Relaxed structures from a DFT study of the recoil ejection of SiCl3 from the surface of Si(111), with one H on each top Si atom, then modified (added HCl: 3.5 per nm²)

They can include metastable forms, forms that only their symmetry keeps from distorting, and reference structures, such as a clean host or a free molecule. Many lattices were held, and may come from another functional. Learned potentials proposed many of the starting structures, and made any amorphous part.

A slab (4 Cl, 22 H and 54 Si atoms), relaxed in r2SCAN with the first 27 atoms held:
80
Lattice="11.531 0 0 -5.7655 9.9861 0 0 0 26" pbc="T T F"
H 1.922 1.11 2
H 5.765 1.11 2
H 9.609 1.11 2
H 0 4.438 2
H 3.844 4.438 2
H 7.687 4.438 2
H -1.922 7.767 2
H 1.922 7.767 2
H 5.766 7.767 2
Si 1.922 1.11 3.496
Si 5.765 1.11 3.496
Si 9.609 1.11 3.496
Si 0 4.438 3.496
Si 3.844 4.438 3.496
Si 7.687 4.438 3.496
Si -1.922 7.767 3.496
Si 1.922 7.767 3.496
Si 5.766 7.767 3.496
Si 0 0 4.28
Si 3.844 0 4.28
Si 7.687 0 4.28
Si -1.922 3.329 4.28
Si 1.922 3.329 4.28
Si 5.766 3.329 4.28
Si -3.844 6.657 4.28
Si 0 6.657 4.28
Si 3.844 6.657 4.28
Si 3.854 0.008 6.641
Si 7.695 0.006 6.635
Si -1.919 3.338 6.619
Si 1.928 3.315 6.638
Si 5.754 3.332 6.634
Si -3.845 6.665 6.634
Si -0.007 6.67 6.625
Si 3.828 6.651 6.627
Si 5.765 9.967 6.612
Si -0.005 2.194 7.361
Si 7.69 2.239 7.393
Si 1.898 5.537 7.401
Si -1.919 5.552 7.408
Si 5.757 5.554 7.409
Si -3.839 8.891 7.42
Si 0.012 8.887 7.435
Si 3.849 8.867 7.415
Si 3.849 2.216 7.478
H -0.009 2.137 8.847
Si 7.708 2.336 9.729
Si 1.87 5.538 9.746
Si -1.929 5.589 9.751
Si 5.751 5.561 9.76
Si 3.898 8.806 9.76
Si -3.836 8.88 9.77
Si 0.038 8.887 9.796
Si 3.884 2.213 9.87
H 8.991 1.782 10.212
H 9.76 0.203 10.274
Si 3.806 4.477 10.517
Si 7.673 4.513 10.532
Si 1.959 7.748 10.534
Si -1.918 7.784 10.508
Si 5.877 1.133 10.561
H -0.159 3.171 10.565
Si 5.801 7.743 10.55
Si -0.056 4.635 10.756
Si 2.189 0.931 10.877
H 0.918 1.664 11.059
H 7.676 4.5 12.022
H -1.973 7.724 11.995
H 1.964 7.705 12.02
H 5.798 7.737 12.042
H 2.706 0.584 12.231
Cl 3.653 4.691 12.582
Si 6.353 0.977 12.862
Cl 8.366 0.605 13.026
Si -0.137 5.002 13.074
H 0.425 6.32 13.445
H -1.558 4.95 13.501
H 0.614 3.926 13.762
Cl -0.384 9.418 13.779
Cl 5.997 2.652 13.961
